Relaxed structures from a DFT study of the I2 stacking fault on (0001) in a random hcp Ru0.917Pt0.083 alloy

They can include metastable forms and reference structures, such as a clean host or a free molecule. Learned potentials proposed many of the starting structures, and made any amorphous part.

The alloy (Pt6Ru66), relaxed in r2SCAN:
72
Lattice="8.1339 -4.6961 0 0 9.3923 0 -1.3557 -0.7827 12.9299" pbc="T T T"
Ru 4.068 -2.347 1.11
Ru 6.78 -2.342 1.104
Ru 2.749 -0.053 1.068
Ru 0.003 0.023 1.06
Ru 5.404 -0.047 1.098
Pt 6.781 2.347 1.069
Ru 1.338 2.396 1.095
Ru 4.053 2.373 1.126
Ru 0.017 4.649 1.095
Ru 2.704 4.692 1.099
Ru 5.403 4.728 1.088
Ru 1.397 7.051 1.1
Ru 6.765 -3.92 3.244
Ru 2.722 -1.581 3.234
Ru 5.427 -1.572 3.249
Pt 1.351 0.788 3.237
Ru 4.085 0.772 3.219
Ru -0.009 3.15 3.239
Ru 5.43 3.139 3.234
Ru 2.706 3.155 3.219
Ru 1.35 5.485 3.248
Ru 6.781 0.774 3.265
Ru 4.07 5.476 3.252
Ru -0.008 7.816 3.252
Ru 4.079 -2.36 5.349
Ru 1.339 7.041 5.344
Ru 6.785 -2.351 5.368
Ru -0.015 -0.01 5.402
Ru 2.717 -0.008 5.362
Ru 5.433 -0.017 5.368
Ru 6.795 2.345 5.375
Ru 1.333 2.369 5.396
Pt 4.064 2.352 5.384
Ru -0.004 4.695 5.374
Ru 2.695 4.711 5.367
Ru 5.433 4.704 5.372
Ru 6.776 -3.913 7.52
Pt 2.703 -1.566 7.491
Ru 5.462 -1.565 7.499
Ru 1.346 0.807 7.514
Ru 4.079 0.787 7.548
Ru 6.779 0.784 7.524
Ru 0 3.137 7.521
Ru 2.697 3.137 7.549
Ru 4.08 5.447 7.491
Ru 1.343 5.472 7.524
Ru -0.022 7.82 7.525
Ru 5.433 3.134 7.552
Ru -0.006 -0.003 9.625
Ru 5.438 0.006 9.649
Ru 1.35 2.363 9.635
Ru -0.005 4.696 9.644
Ru 2.704 4.683 9.647
Pt 4.08 -2.357 9.676
Ru 6.805 -2.348 9.651
Ru 2.706 0.012 9.659
Ru 6.777 2.348 9.65
Ru 4.063 2.353 9.656
Ru 5.428 4.685 9.654
Ru 1.334 7.048 9.674
Ru 6.737 -3.924 11.786
Ru 2.696 -1.571 11.849
Ru 5.461 -1.543 11.834
Pt 1.354 0.791 11.817
Ru 4.09 0.768 11.762
Ru 6.786 0.769 11.758
Ru -0.023 3.17 11.81
Ru 2.735 3.179 11.802
Ru 5.424 3.158 11.79
Ru 4.069 5.435 11.817
Ru 1.341 5.475 11.779
Ru -0.024 7.789 11.802

The alloy (Pt6Ru66), relaxed in r2SCAN:
72
Lattice="8.1339 -4.6961 0 0 9.3923 0 0 -1.5654 12.9284" pbc="T T T"
Ru 6.762 -3.88 1.02
Ru 2.739 -1.585 0.988
Ru 5.425 -1.555 1.038
Ru 6.759 0.743 1.011
Ru 1.322 0.809 1.03
Ru 4.126 0.78 1.029
Ru 0.007 3.136 0.998
Ru 5.384 3.133 1.005
Ru 1.383 5.446 1.016
Ru 4.066 5.482 1.009
Pt 8.133 3.127 1.053
Ru 2.718 3.159 1.073
Ru 4.087 -2.382 3.24
Pt 2.705 0.002 3.222
Ru 5.453 -0.031 3.213
Ru 1.338 2.385 3.246
Ru 4.059 2.406 3.219
Ru 6.785 2.353 3.24
Ru 8.102 -4.674 3.26
Ru 6.779 -2.358 3.255
Ru 0.003 4.696 3.262
Ru 2.701 4.692 3.254
Ru 5.433 4.702 3.262
Ru 1.344 6.996 3.266
Ru 5.429 -3.136 5.372
Ru 1.343 -0.787 5.414
Ru 4.069 -0.79 5.379
Ru 6.79 -0.797 5.403
Ru 0.009 1.562 5.394
Ru 2.694 1.576 5.409
Pt 5.419 1.563 5.385
Ru 1.351 3.911 5.397
Ru 4.054 3.924 5.399
Ru 6.787 3.915 5.395
Ru 0.011 6.259 5.393
Ru 2.699 6.263 5.371
Ru 8.127 -4.7 7.531
Ru 6.814 -2.35 7.498
Pt 4.058 -2.348 7.511
Ru 2.701 0.021 7.522
Ru 6.789 2.349 7.548
Ru 1.359 2.352 7.52
Ru 0 4.697 7.516
Ru 2.697 4.684 7.528
Ru 5.438 4.663 7.492
Ru 1.33 7.035 7.524
Ru 5.434 0.004 7.561
Ru 4.051 2.351 7.55
Ru 1.346 -0.788 9.637
Pt 5.435 -3.141 9.684
Ru 4.071 -0.753 9.673
Ru 6.798 -0.771 9.671
Ru 0.029 1.566 9.671
Ru 2.708 1.581 9.655
Ru 5.424 1.575 9.67
Ru 1.347 3.915 9.67
Ru 4.057 3.902 9.676
Ru 6.785 3.894 9.674
Ru 0 6.26 9.673
Ru 2.677 6.259 9.693
Ru 8.119 -4.7 11.807
Ru 4.076 -2.358 11.827
Ru 6.787 -2.345 11.818
Pt 2.706 0.007 11.812
Ru 5.447 0.006 11.806
Ru 1.354 2.368 11.795
Ru 4.068 2.364 11.797
Ru 6.774 2.35 11.786
Ru 0.003 4.689 11.782
Ru 2.707 4.69 11.806
Ru 5.424 4.684 11.817
Ru 1.344 7.039 11.787

The alloy (Pt6Ru66), relaxed in r2SCAN:
72
Lattice="8.1339 -4.6961 0 0 9.3923 0 1.3557 -0.7827 12.9292" pbc="T T T"
Ru 6.767 -3.905 1.031
Ru 2.721 -1.56 1.021
Ru 5.426 -1.571 1.026
Ru 8.139 -1.566 1.024
Ru 1.357 0.786 1.023
Ru 4.077 0.776 1.033
Ru 6.781 0.769 1.023
Ru 2.711 3.149 1.038
Ru 5.404 3.137 1.016
Pt 8.127 3.127 1.038
Ru 1.36 5.466 1.019
Ru 4.067 5.479 1.017
Ru 8.082 -3.139 3.164
Ru 4.094 -0.812 3.168
Ru 6.786 -0.778 3.172
Ru 5.444 1.526 3.151
Ru 8.154 1.516 3.174
Pt 2.711 1.566 3.202
Ru 4.079 3.95 3.17
Ru 1.339 3.963 3.161
Ru 6.743 3.956 3.178
Ru 2.721 6.265 3.164
Ru 5.421 6.253 3.166
Ru 1.348 8.588 3.207
Ru 5.396 -0.006 5.345
Ru 8.163 -4.661 5.399
Ru 6.814 -2.358 5.371
Ru 2.691 -0.027 5.416
Ru 8.158 -0.029 5.396
Pt 6.778 2.35 5.378
Ru 1.346 2.365 5.442
Ru 4.048 2.37 5.423
Ru 2.718 4.691 5.4
Ru 5.4 4.71 5.4
Ru 4.036 7.043 5.37
Ru 1.4 7.05 5.403
Pt 5.415 -1.562 7.513
Ru 8.157 -1.567 7.532
Ru 4.066 0.803 7.543
Ru 2.715 3.137 7.539
Ru 1.354 5.481 7.542
Ru 6.787 5.453 7.517
Ru 2.693 7.819 7.546
Ru 1.357 0.783 7.55
Ru 6.79 0.791 7.573
Ru 5.417 3.136 7.559
Ru 8.138 3.132 7.563
Ru 4.053 5.476 7.562
Ru 2.706 -0.008 9.643
Pt 6.793 -2.362 9.701
Ru 5.429 0.025 9.677
Ru 8.15 0.007 9.671
Ru 1.381 2.35 9.681
Ru 4.065 2.366 9.653
Ru 6.782 2.354 9.682
Ru 2.71 4.693 9.666
Ru 5.411 4.681 9.675
Ru 8.141 4.675 9.673
Ru 1.349 7.043 9.674
Ru 4.041 7.041 9.707
Ru 5.429 -1.577 11.846
Ru 1.335 0.778 11.824
Pt 4.061 0.791 11.812
Ru 6.803 0.784 11.825
Ru 5.426 3.149 11.825
Ru 8.12 3.135 11.803
Ru 2.706 3.153 11.822
Ru 1.358 5.464 11.794
Ru 4.062 5.479 11.834
Ru 2.696 7.816 11.797
Ru 8.144 -1.56 11.86
Ru 6.776 5.465 11.853

The alloy (Pt6Ru66), relaxed in r2SCAN:
72
Lattice="8.1339 -4.6961 0 0 9.3923 0 -1.3557 0.7827 12.9281" pbc="T T T"
Ru 6.764 -3.902 1.044
Ru 1.348 0.79 1.045
Ru 4.09 0.768 1.044
Ru 6.782 0.761 1.048
Ru 0.005 3.134 1.049
Ru 5.404 3.134 1.037
Ru 1.363 5.465 1.046
Ru 4.072 5.48 1.047
Pt -0.005 7.821 1.039
Ru 2.73 -1.562 1.053
Ru 5.429 -1.576 1.06
Ru 2.712 3.157 1.051
Ru 4.085 -0.797 3.172
Ru 6.784 -0.79 3.171
Ru -0.02 1.568 3.17
Pt 2.719 1.57 3.199
Ru 5.445 1.558 3.16
Ru 1.349 3.929 3.176
Ru 4.067 3.935 3.154
Ru 6.777 3.921 3.183
Ru -0.001 6.254 3.202
Ru 2.713 6.261 3.167
Ru 5.419 6.254 3.182
Ru 1.349 8.597 3.196
Ru 6.811 -3.889 5.316
Ru 5.42 -1.564 5.327
Ru 4.122 0.732 5.332
Ru 6.786 0.728 5.325
Ru 1.296 0.77 5.335
Ru 0.006 3.133 5.298
Pt 5.418 3.132 5.343
Ru 1.36 5.478 5.31
Ru 4.031 5.529 5.326
Ru 0.042 7.84 5.327
Ru 2.724 7.816 5.284
Ru 2.674 3.18 5.358
Pt 2.69 0.013 7.5
Ru 5.49 0.027 7.507
Ru 2.712 4.689 7.538
Ru 4.089 6.963 7.523
Ru -0.05 9.393 7.531
Ru 6.77 -2.358 7.572
Ru 6.8 2.333 7.575
Ru 1.342 2.385 7.551
Ru 4.063 2.372 7.584
Ru -0.006 4.707 7.563
Ru 5.422 4.717 7.58
Ru 1.323 7.013 7.569
Pt 4.077 -0.789 9.694
Ru 6.797 -0.782 9.714
Ru -0.006 1.558 9.674
Ru 2.708 1.583 9.686
Ru 5.432 1.568 9.692
Ru 1.355 3.927 9.678
Ru 4.064 3.92 9.708
Ru 6.77 3.911 9.693
Ru 5.421 6.248 9.691
Ru 0 6.261 9.692
Ru 2.701 6.259 9.697
Ru 1.336 8.612 9.717
Ru 6.754 -2.35 11.825
Ru 4.091 2.345 11.827
Ru 6.776 2.336 11.799
Pt 1.355 2.354 11.834
Ru -0.007 4.716 11.824
Ru 2.712 4.723 11.814
Ru 5.411 4.702 11.804
Ru 1.354 7.047 11.832
Ru -0.01 9.375 11.795
Ru 2.72 -0.014 11.858
Ru 5.433 0.003 11.854
Ru 4.061 7.034 11.857

The alloy (Pt6Ru66), relaxed in r2SCAN:
72
Lattice="8.1339 -4.6961 0 0 9.3923 0 0 1.5654 12.9271" pbc="T T T"
Ru 4.087 0.768 1.047
Ru 6.784 0.76 1.047
Ru 5.405 3.134 1.046
Ru 2.704 3.157 1.048
Ru 1.364 5.468 1.045
Ru 6.761 5.499 1.046
Ru 5.426 -1.574 1.055
Ru 1.345 0.796 1.055
Ru 0.001 3.134 1.052
Pt 8.132 3.125 1.055
Ru 4.071 5.487 1.053
Ru 2.732 7.829 1.053
Ru 8.112 -3.134 3.198
Ru 4.083 -0.803 3.197
Ru 6.782 -0.791 3.194
Ru 5.447 1.547 3.162
Ru 8.13 1.55 3.234
Pt 2.72 1.568 3.196
Ru 1.343 3.933 3.204
Ru 4.06 3.945 3.176
Ru 6.781 3.929 3.193
Ru 2.708 6.264 3.192
Ru 5.422 6.262 3.203
Ru 1.353 8.592 3.221
Ru 5.434 -1.573 5.317
Ru 4.074 0.771 5.335
Ru 6.784 0.757 5.33
Ru 0.001 3.127 5.32
Ru 2.691 3.144 5.344
Pt 5.42 3.129 5.329
Ru 1.355 5.48 5.324
Ru 4.056 5.501 5.331
Ru 6.778 5.488 5.322
Ru 0.012 7.827 5.333
Ru 2.708 7.828 5.306
Ru 1.345 0.776 5.351
Ru 8.133 -3.132 7.477
Pt 4.05 -0.799 7.489
Ru 6.833 -0.8 7.453
Ru 2.694 1.593 7.474
Ru 5.435 1.603 7.495
Ru 8.131 1.561 7.467
Ru 1.353 3.923 7.462
Ru 4.032 3.928 7.502
Ru 6.801 3.92 7.497
Ru 2.684 6.225 7.471
Ru 5.449 6.24 7.471
Ru 1.309 8.602 7.475
Ru 6.792 -2.379 9.7
Ru 2.659 0.017 9.733
Pt 5.443 0.007 9.684
Ru 1.321 2.327 9.68
Ru 4.083 2.367 9.658
Ru 6.802 2.376 9.703
Ru 0.04 4.7 9.721
Ru 2.724 4.733 9.655
Ru 5.42 4.707 9.723
Ru 1.362 7.045 9.708
Ru 4.05 6.99 9.721
Ru 0 9.389 9.688
Ru 8.115 -1.565 11.848
Ru 1.349 0.773 11.828
Pt 2.716 3.137 11.833
Ru 5.441 3.126 11.849
Ru 6.775 5.483 11.835
Ru 0.002 7.82 11.831
Ru 2.715 7.829 11.846
Ru 5.419 -1.575 11.862
Ru 4.078 0.772 11.867
Ru 6.786 0.781 11.859
Ru 1.35 5.496 11.856
Ru 4.066 5.497 11.852

The alloy (Pt6Ru66), relaxed in r2SCAN:
72
Lattice="8.1339 -4.6961 0 0 9.3923 0 1.3557 0.7827 12.9291" pbc="T T T"
Ru 5.429 -1.569 1.078
Ru 8.135 -1.563 1.068
Ru 1.351 0.794 1.071
Ru 4.081 0.776 1.059
Ru 6.782 0.763 1.081
Ru 5.407 3.134 1.06
Pt 8.129 3.127 1.06
Ru 2.708 3.153 1.064
Ru 1.354 5.47 1.075
Ru 4.07 5.486 1.075
Ru 6.771 5.491 1.071
Ru 2.726 7.834 1.068
Ru 8.117 -3.131 3.205
Ru 4.082 -0.802 3.2
Ru 6.784 -0.789 3.194
Pt 2.711 1.573 3.211
Ru 5.447 1.555 3.178
Ru 8.135 1.552 3.23
Ru 1.346 3.935 3.203
Ru 4.062 3.943 3.176
Ru 6.776 3.93 3.201
Ru 2.705 6.268 3.195
Ru 5.427 6.261 3.196
Ru 1.351 8.598 3.222
Ru 5.436 -1.578 5.321
Ru 8.137 -1.566 5.341
Ru 4.073 0.768 5.337
Pt 5.418 3.128 5.342
Ru 4.053 5.497 5.35
Ru 6.782 5.492 5.35
Ru 2.702 7.822 5.316
Ru 1.341 0.774 5.386
Ru 6.789 0.757 5.352
Ru 8.149 3.128 5.354
Ru 2.686 3.15 5.377
Ru 1.356 5.476 5.358
Ru 8.126 -3.131 7.479
Pt 4.063 -0.787 7.485
Ru 6.805 -0.789 7.465
Ru 2.705 1.578 7.477
Ru 5.439 1.566 7.501
Ru 8.137 1.561 7.472
Ru 1.349 3.915 7.478
Ru 4.058 3.918 7.503
Ru 6.785 3.919 7.499
Ru 5.429 6.243 7.456
Ru 2.702 6.254 7.478
Ru 1.338 8.601 7.477
Ru 8.186 -1.564 9.618
Ru 1.353 0.783 9.625
Ru 4.041 0.818 9.643
Ru 6.797 0.806 9.622
Ru 2.691 3.138 9.593
Ru 5.437 3.136 9.601
Ru 8.132 3.131 9.615
Ru 4.049 5.43 9.619
Ru 6.807 5.425 9.632
Ru 1.356 5.476 9.629
Pt 5.443 -1.585 9.672
Ru 2.644 7.813 9.653
Ru 2.722 -0.013 11.811
Pt 4.07 2.354 11.824
Ru 8.094 4.724 11.827
Ru 1.364 7.018 11.818
Ru 6.788 -2.352 11.877
Ru 5.453 -0.001 11.879
Ru 8.142 0.002 11.853
Ru 1.305 2.343 11.866
Ru 6.823 2.328 11.865
Ru 2.699 4.749 11.862
Ru 5.435 4.757 11.856
Ru 4.05 7.037 11.893

The alloy (Pt6Ru66), relaxed in r2SCAN:
72
Lattice="8.1334 -4.6958 0 0 9.3916 0 -1.3556 -0.7826 12.9316" pbc="T T T"
Pt -0.024 -0.01 1.042
Ru 4.061 -2.362 1.125
Ru 6.738 -2.319 1.101
Ru 2.759 0.004 1.075
Ru 5.432 0.013 1.124
Ru 6.76 2.302 1.103
Ru 1.374 2.416 1.071
Ru 4.064 2.353 1.11
Ru -0.002 4.696 1.092
Ru 2.712 4.7 1.098
Ru 5.364 4.7 1.093
Ru 1.369 7.012 1.107
Ru 2.71 -1.577 3.25
Ru 5.421 -1.571 3.221
Pt 1.356 0.786 3.237
Ru 4.075 0.787 3.224
Ru 6.781 0.791 3.224
Ru -0.01 3.14 3.248
Ru 5.426 3.135 3.247
Ru 2.708 3.153 3.247
Ru 1.353 5.477 3.249
Ru 4.066 5.472 3.233
Ru 6.765 -3.913 3.261
Ru -0.009 7.808 3.253
Ru 4.055 -2.36 5.339
Ru 2.703 4.695 5.349
Ru 5.433 4.695 5.348
Ru 6.78 -2.367 5.375
Ru -0.01 -0.012 5.406
Ru 2.699 -0.004 5.401
Pt 5.425 0.004 5.386
Ru 1.351 2.354 5.398
Ru 4.056 2.366 5.364
Ru 6.793 2.359 5.371
Ru 0.01 4.699 5.361
Ru 1.35 7.041 5.376
Ru 6.801 -3.922 7.533
Ru 2.71 -1.55 7.516
Ru 5.43 -1.559 7.547
Ru 1.357 0.773 7.5
Ru 4.06 0.786 7.548
Ru -0.006 3.142 7.492
Ru 2.708 3.132 7.497
Ru 5.436 3.11 7.518
Ru 1.338 5.475 7.519
Pt 4.07 5.475 7.513
Ru -0.003 7.822 7.523
Ru 6.788 0.791 7.556
Ru 6.77 -2.341 9.644
Ru 2.72 -0.005 9.638
Ru 4.076 2.351 9.643
Ru -0.009 4.705 9.645
Ru 1.351 7.038 9.63
Ru 4.077 -2.348 9.657
Ru 0.006 -0.019 9.655
Ru 5.424 0.003 9.664
Pt 1.354 2.349 9.662
Ru 6.784 2.346 9.653
Ru 2.715 4.712 9.687
Ru 5.428 4.688 9.669
Ru 6.78 -3.894 11.764
Pt 2.716 -1.564 11.824
Ru 5.472 -1.578 11.791
Ru 1.336 0.782 11.846
Ru 4.093 0.829 11.79
Ru 6.779 0.783 11.804
Ru -0.034 3.131 11.833
Ru 5.418 3.116 11.763
Ru 2.748 3.155 11.827
Ru 1.321 5.45 11.788
Ru 4.106 5.442 11.806
Ru -0.012 7.806 11.773

The alloy (Pt6Ru66), relaxed in r2SCAN:
72
Lattice="8.1334 -4.6958 0 0 9.3916 0 0 -1.5653 12.929" pbc="T T T"
Ru 6.739 -3.896 1.023
Ru 2.685 -1.649 1.025
Ru 8.098 -1.529 1.016
Pt 1.339 0.789 1.028
Ru 4.131 0.842 1.044
Ru 6.779 0.782 0.998
Ru 5.416 3.138 1.012
Ru 8.125 3.098 1.026
Ru 2.741 3.159 1.033
Ru 1.339 5.48 1.023
Ru 4.069 5.479 0.998
Ru 5.452 -1.581 1.066
Ru 6.772 -2.385 3.205
Pt 2.724 -0.011 3.232
Ru 5.431 0.021 3.216
Ru 4.083 2.369 3.234
Ru 0.032 4.71 3.222
Ru 5.432 4.693 3.249
Ru 1.346 7.012 3.232
Ru 8.08 -4.715 3.271
Ru 4.088 -2.376 3.26
Ru 1.344 2.403 3.278
Ru 6.79 2.36 3.269
Ru 2.705 4.685 3.259
Ru 5.417 -3.14 5.373
Ru 1.348 -0.795 5.414
Ru 4.058 -0.782 5.406
Pt 6.778 -0.781 5.391
Ru 0.007 1.546 5.4
Ru 2.71 1.572 5.402
Ru 5.414 1.575 5.398
Ru 1.362 3.922 5.39
Ru 4.062 3.917 5.385
Ru 6.783 3.911 5.372
Ru 0.012 6.266 5.4
Ru 2.705 6.261 5.4
Ru 4.062 -2.335 7.524
Ru 6.789 -2.344 7.546
Ru 0.023 -0.009 7.532
Ru 2.707 -0.011 7.5
Ru 4.06 2.344 7.496
Ru 6.794 2.326 7.523
Ru 1.347 2.356 7.501
Ru 2.691 4.688 7.522
Pt 5.424 4.691 7.53
Ru 1.346 7.04 7.521
Ru 5.414 0.002 7.556
Ru 0.008 4.702 7.555
Ru 4.075 -0.786 9.645
Ru 2.698 6.255 9.634
Ru 5.431 -3.119 9.679
Ru 8.116 -3.127 9.672
Ru 1.354 -0.805 9.673
Ru 6.78 -0.777 9.679
Pt 2.708 1.569 9.663
Ru 5.442 1.576 9.674
Ru 1.342 3.926 9.68
Ru 4.071 3.927 9.706
Ru 6.788 3.904 9.692
Ru 0.005 6.263 9.676
Ru 8.127 -4.694 11.787
Pt 4.061 -2.345 11.821
Ru 6.791 -2.345 11.797
Ru 2.71 0.016 11.807
Ru 5.43 0.015 11.8
Ru 8.13 0.005 11.8
Ru 1.347 2.347 11.826
Ru 6.786 2.344 11.798
Ru 4.07 2.352 11.821
Ru 2.701 4.684 11.799
Ru 5.437 4.688 11.805
Ru 1.341 7.028 11.793

The alloy (Pt6Ru66), relaxed in r2SCAN:
72
Lattice="8.1334 -4.6958 0 0 9.3916 0 1.3556 -0.7826 12.9307" pbc="T T T"
Ru 5.429 -1.57 1.049
Ru 8.123 -1.554 1.028
Pt 1.349 0.773 1.022
Ru 4.093 0.79 1.035
Ru 6.777 0.789 1.011
Ru 2.721 3.149 1.02
Ru 5.421 3.135 1.024
Ru 8.127 3.115 1.03
Ru 1.351 5.481 1.027
Ru 4.069 5.48 1.017
Ru 6.766 5.479 1.018
Ru 2.713 7.809 1.041
Ru 8.136 1.573 3.136
Ru 1.364 3.945 3.14
Ru 5.427 -3.131 3.158
Ru 8.065 -3.111 3.202
Ru 4.098 -0.81 3.172
Ru 6.758 -0.805 3.162
Pt 2.729 1.577 3.221
Ru 5.464 1.559 3.169
Ru 6.78 3.911 3.163
Ru 4.087 3.961 3.18
Ru 2.699 6.26 3.164
Ru 1.324 8.523 3.207
Ru 8.173 -4.708 5.357
Ru 6.768 -2.352 5.352
Ru 4.059 -2.344 5.414
Ru 2.708 -0.025 5.438
Ru 5.383 0.003 5.392
Pt 8.132 0.003 5.381
Ru 1.352 2.321 5.436
Ru 4.083 2.361 5.406
Ru 6.751 2.38 5.414
Ru 2.753 4.696 5.403
Ru 5.391 4.679 5.387
Ru 1.383 7.089 5.393
Pt 6.779 -3.914 7.536
Ru 5.42 -1.55 7.545
Ru 4.068 0.778 7.529
Ru 2.705 3.139 7.523
Ru 5.423 3.129 7.522
Ru 8.149 3.112 7.546
Ru 2.703 7.818 7.547
Ru 8.133 -1.554 7.561
Ru 1.37 0.775 7.554
Ru 6.775 0.786 7.564
Ru 1.359 5.481 7.572
Ru 4.05 5.473 7.552
Ru 5.435 -0.005 9.648
Ru 4.059 7.036 9.645
Ru 6.791 -2.344 9.681
Ru 2.705 -0.019 9.674
Ru 8.138 0.004 9.682
Ru 1.335 2.352 9.676
Pt 4.064 2.354 9.675
Ru 6.799 2.354 9.68
Ru 2.694 4.71 9.679
Ru 5.426 4.71 9.713
Ru 8.143 4.684 9.691
Ru 1.352 7.033 9.674
Pt 5.416 -1.565 11.817
Ru 8.153 -1.561 11.834
Ru 1.343 0.789 11.797
Ru 4.07 0.799 11.824
Ru 6.789 0.801 11.821
Ru 2.7 3.134 11.85
Ru 5.426 3.14 11.847
Ru 8.138 3.131 11.831
Ru 1.35 5.481 11.833
Ru 4.051 5.466 11.833
Ru 6.791 5.464 11.831
Ru 2.69 7.805 11.792

The alloy (Pt6Ru66), relaxed in r2SCAN:
72
Lattice="8.1334 -4.6958 0 0 9.3916 0 -1.3556 0.7826 12.9311" pbc="T T T"
Pt 1.344 0.77 1.014
Ru 4.105 0.789 1.046
Ru 6.78 0.787 1.04
Ru 5.427 3.132 1.041
Ru 2.721 3.163 1.024
Ru -0.013 7.798 1.044
Ru 5.436 -1.575 1.072
Ru -0.01 3.142 1.05
Ru 1.348 5.482 1.052
Ru 4.074 5.484 1.051
Ru 6.759 5.477 1.052
Ru 2.71 7.8 1.074
Ru 4.082 -0.791 3.186
Ru 6.777 -0.785 3.166
Ru -0.017 1.561 3.19
Pt 2.717 1.57 3.208
Ru 5.436 1.575 3.155
Ru 1.346 3.931 3.177
Ru 4.077 3.932 3.174
Ru 6.775 3.909 3.18
Ru 0.004 6.257 3.16
Ru 2.713 6.253 3.173
Ru 5.424 6.259 3.17
Ru 1.339 8.592 3.191
Ru 6.78 -3.908 5.32
Ru 5.426 -1.588 5.294
Ru 0.001 3.094 5.314
Ru 5.4 3.17 5.312
Ru 1.399 5.49 5.317
Ru 4.059 5.461 5.31
Ru 2.691 7.827 5.284
Ru 0.036 7.861 5.315
Ru 1.329 0.768 5.366
Ru 4.064 0.763 5.373
Pt 6.782 0.782 5.351
Ru 2.723 3.175 5.354
Pt 4.068 -2.348 7.526
Ru 1.355 2.332 7.53
Ru -0.005 4.698 7.55
Ru 2.708 4.668 7.507
Ru 0 9.382 7.547
Ru 6.813 -2.357 7.552
Ru 2.697 0.045 7.553
Ru 5.413 0.027 7.568
Ru 4.068 2.345 7.556
Ru 6.775 2.365 7.587
Ru 5.449 4.661 7.557
Ru 1.304 7.037 7.56
Ru 4.074 -0.78 9.685
Ru 6.765 -0.784 9.699
Ru -0.005 1.55 9.7
Ru 2.718 1.56 9.682
Ru 5.426 1.566 9.707
Pt 1.358 3.922 9.691
Ru 4.081 3.927 9.698
Ru 6.768 3.905 9.698
Ru -0.016 6.269 9.696
Ru 2.718 6.276 9.728
Ru 5.426 6.255 9.709
Ru 1.35 8.6 9.677
Ru 6.762 -2.341 11.794
Pt 2.707 -0.008 11.841
Ru 5.44 -0.002 11.829
Ru 6.777 2.348 11.824
Ru 1.36 2.361 11.836
Ru 4.08 2.37 11.817
Ru 5.423 4.698 11.835
Ru 1.339 7.022 11.832
Ru 4.079 7.03 11.831
Ru -0.022 9.367 11.793
Ru -0.021 4.704 11.86
Ru 2.724 4.712 11.856

The alloy (Pt6Ru66), relaxed in r2SCAN:
72
Lattice="8.1334 -4.6958 0 0 9.3916 0 0 1.5653 12.9308" pbc="T T T"
Pt 1.348 0.772 1.036
Ru 6.782 0.784 1.039
Ru 8.121 3.112 1.043
Ru 2.72 3.165 1.03
Ru 1.354 5.483 1.049
Ru 4.069 5.483 1.046
Ru 6.758 5.477 1.045
Ru 5.436 -1.572 1.069
Ru 8.125 -1.548 1.057
Ru 4.097 0.791 1.054
Ru 5.425 3.138 1.057
Ru 2.707 7.801 1.086
Ru 8.105 -3.132 3.214
Ru 4.083 -0.798 3.197
Ru 6.775 -0.793 3.174
Pt 2.716 1.572 3.219
Ru 5.44 1.573 3.17
Ru 1.343 3.933 3.205
Ru 4.076 3.942 3.196
Ru 6.78 3.913 3.198
Ru 2.713 6.249 3.195
Ru 0.011 6.261 3.173
Ru 5.42 6.255 3.198
Ru 1.338 8.578 3.23
Ru 5.42 -1.578 5.307
Ru 8.131 -1.583 5.327
Ru 1.35 0.775 5.348
Pt 6.781 0.781 5.336
Ru 2.713 3.139 5.348
Ru 5.413 3.147 5.329
Ru 1.368 5.487 5.329
Ru 4.061 5.482 5.309
Ru 6.778 5.476 5.314
Ru 0.003 7.827 5.325
Ru 2.712 7.821 5.327
Ru 4.06 0.778 5.352
Ru 1.344 3.904 7.433
Ru 4.05 -0.75 7.46
Ru 6.804 -0.78 7.521
Ru 0.033 1.561 7.472
Ru 2.72 1.568 7.49
Ru 5.387 1.579 7.501
Ru 4.063 3.864 7.467
Ru 6.805 3.889 7.454
Ru 0.038 6.276 7.508
Ru 2.672 6.28 7.451
Pt 5.42 6.256 7.506
Ru 1.363 8.604 7.482
Ru 6.797 -2.321 9.719
Ru 2.671 -0.029 9.679
Ru 5.447 -0.014 9.666
Ru 8.079 0.001 9.711
Ru 1.33 2.31 9.706
Ru 6.783 2.347 9.717
Ru 4.105 2.358 9.656
Pt 2.714 4.705 9.675
Ru 5.445 4.678 9.729
Ru 8.131 4.699 9.701
Ru 1.329 7.07 9.702
Ru 4.073 7.072 9.735
Ru 8.127 -1.557 11.82
Ru 1.34 0.765 11.824
Pt 4.064 0.781 11.843
Ru 5.432 3.145 11.849
Ru 5.433 -1.574 11.854
Ru 6.791 0.782 11.855
Ru 2.713 3.146 11.851
Ru 1.345 5.489 11.875
Ru 4.076 5.487 11.861
Ru 6.776 5.475 11.86
Ru 0.003 7.827 11.852
Ru 2.704 7.814 11.852
